Relaxed structures: Fm-3m Mg2Ge(110) on Pm-3m Ca3PN(110)

1 cell of Mg2Ge(110) on 1 of Ca3PN(110), with [1-10] along [001]; the film is strained by +4.7% and +4.7% in the plane and −2.1% along its normal. The learned potential PET-MAD placed the film on the substrate, for up to three pairs of terminations. DFT then relaxed up to 6 Å on each side of the interface, with the rest of the substrate held and the rest of the film rigid, and the same atoms of each slab alone.

The interface (21 Ca, 10 Ge, 20 Mg, 7 N and 7 P atoms), relaxed in r2SCAN+rVV10:
65
Lattice="4.6974 0 0 0 6.6432 0 0 0 57.6" pbc="T T F"
Ca 2.343 5.434 7.161
Ca 4.695 3.083 8.196
N 2.345 3.471 8.222
P 4.69 6.525 8.508
Ca 2.348 1.42 9.685
Ca 2.348 4.696 10.189
Ca 0 0.044 11.588
N 2.346 6.624 11.578
P 4.691 3.273 11.651
Ca 2.349 1.661 13.232
Ca 2.349 4.982 13.232
P 0 0 14.893
Ca 0 3.322 14.893
N 2.349 3.322 14.893
Ca 2.349 1.661 16.554
Ca 2.349 4.982 16.554
Ca 0 0 18.215
N 2.349 0 18.215
P 0 3.322 18.215
Ca 2.349 1.661 19.875
Ca 2.349 4.982 19.875
P 0 0 21.536
Ca 0 3.322 21.536
N 2.349 3.322 21.536
Ca 2.349 1.661 23.197
Ca 2.349 4.982 23.197
Ca 0 0.046 24.85
P 0 3.315 24.82
N 2.348 6.614 24.86
Ca 2.348 4.785 26.319
Ca 2.348 1.416 26.713
P 4.697 6.598 27.944
Ca 4.697 3.299 28.041
N 2.348 3.347 28.231
Ca 2.348 5.385 29.564
Mg 2.348 2.261 29.96
Ge 4.696 3.672 31.025
Mg 2.347 3.745 32.553
Ge 2.347 0.381 32.799
Mg 4.695 1.868 32.917
Mg 4.695 5.535 32.905
Mg 2.345 2 35.179
Ge 4.694 3.714 35.174
Mg 2.346 5.424 35.185
Ge 2.346 0.393 37.408
Mg 4.693 2.044 37.408
Mg 4.696 5.386 37.408
Mg 2.347 2.064 39.603
Ge 4.694 3.715 39.603
Mg 2.345 5.366 39.603
Ge 2.346 0.393 41.798
Mg 4.693 2.044 41.798
Mg 4.696 5.386 41.798
Mg 2.347 2.064 43.993
Ge 4.694 3.715 43.993
Mg 2.345 5.366 43.993
Ge 2.346 0.393 46.188
Mg 4.693 2.044 46.188
Mg 4.696 5.386 46.188
Mg 2.347 2.049 48.397
Mg 2.346 5.381 48.396
Ge 4.694 3.715 48.454
Mg 4.696 1.855 50.465
Mg 4.696 5.569 50.468
Ge 2.347 0.395 50.565

The strained slab of Fm-3m Mg2Ge(110) alone (10 Ge and 20 Mg atoms), relaxed in r2SCAN+rVV10:
30
Lattice="4.6974 0 0 0 6.6432 0 0 0 33.6" pbc="T T F"
Ge 4.692 3.74 6.881
Mg 2.344 2.268 7.017
Mg 2.344 5.212 7.018
Ge 2.343 0.419 9.033
Mg 4.692 2.095 9.089
Mg 4.692 5.386 9.088
Mg 2.342 2.106 11.288
Ge 4.691 3.74 11.328
Mg 2.343 5.375 11.289
Ge 2.342 0.419 13.496
Mg 4.689 2.069 13.496
Mg 4.692 5.411 13.496
Mg 2.343 2.09 15.691
Ge 4.691 3.74 15.691
Mg 2.341 5.391 15.691
Ge 2.342 0.419 17.886
Mg 4.689 2.069 17.886
Mg 4.692 5.411 17.886
Mg 2.343 2.09 20.081
Ge 4.691 3.74 20.08
Mg 2.341 5.391 20.08
Ge 2.342 0.419 22.275
Mg 4.689 2.069 22.275
Mg 4.692 5.411 22.275
Mg 2.343 2.075 24.485
Ge 4.691 3.74 24.541
Mg 2.342 5.407 24.483
Mg 4.692 1.881 26.553
Mg 4.692 5.595 26.555
Ge 2.344 0.42 26.653
